Relaxed crystal structures

Na7O2I3 (I4/mmm), relaxed in r2SCAN:
{"group": "I4/mmm", "cell": {"a": 4.652, "c": 25.292}, "sites": [["Na", "2a", 0, 0, 0], ["Na", "8g", 0, 0.5, 0.0929], ["Na", "4e", 0, 0, 0.1817], ["O", "4e", 0, 0, 0.0921], ["I", "2b", 0, 0, 0.5], ["I", "4e", 0, 0, 0.3116]]}

K2Na4Te3 (I4/mmm), relaxed in r2SCAN:
{"group": "I4/mmm", "cell": {"a": 5.066, "c": 23.904}, "sites": [["Te", "2a", 0, 0, 0], ["Te", "4e", 0, 0, 0.3456], ["K", "4e", 0, 0, 0.1981], ["Na", "8g", 0, 0.5, 0.0763]]}

Rb2Na4Te3 (I4/mmm), relaxed in r2SCAN:
{"group": "I4/mmm", "cell": {"a": 5.153, "c": 24.215}, "sites": [["Te", "2a", 0, 0, 0], ["Te", "4e", 0, 0, 0.3502], ["Rb", "4e", 0, 0, 0.1967], ["Na", "8g", 0, 0.5, 0.0742]]}

Cs2Na4Te3 (I4/mmm), relaxed in r2SCAN:
{"group": "I4/mmm", "cell": {"a": 5.238, "c": 24.768}, "sites": [["Te", "2a", 0, 0, 0], ["Te", "4e", 0, 0, 0.356], ["Cs", "4e", 0, 0, 0.1964], ["Na", "8g", 0, 0.5, 0.0717]]}

Na5AuI4 (I4/mmm), relaxed in r2SCAN:
{"group": "I4/mmm", "cell": {"a": 4.51, "c": 31.858}, "sites": [["Au", "2a", 0, 0, 0], ["Na", "2b", 0, 0, 0.5], ["Na", "4e", 0, 0, 0.0957], ["I", "4e", 0, 0, 0.1987], ["Na", "4e", 0, 0, 0.3003], ["I", "4e", 0, 0, 0.4023]]}

K2Na5O2I3 (I4/mmm), relaxed in r2SCAN:
{"group": "I4/mmm", "cell": {"a": 4.784, "c": 26.676}, "sites": [["Na", "2a", 0, 0, 0], ["Na", "8g", 0, 0.5, 0.0867], ["K", "4e", 0, 0, 0.1833], ["O", "4e", 0, 0, 0.0861], ["I", "2b", 0, 0, 0.5], ["I", "4e", 0, 0, 0.3207]]}
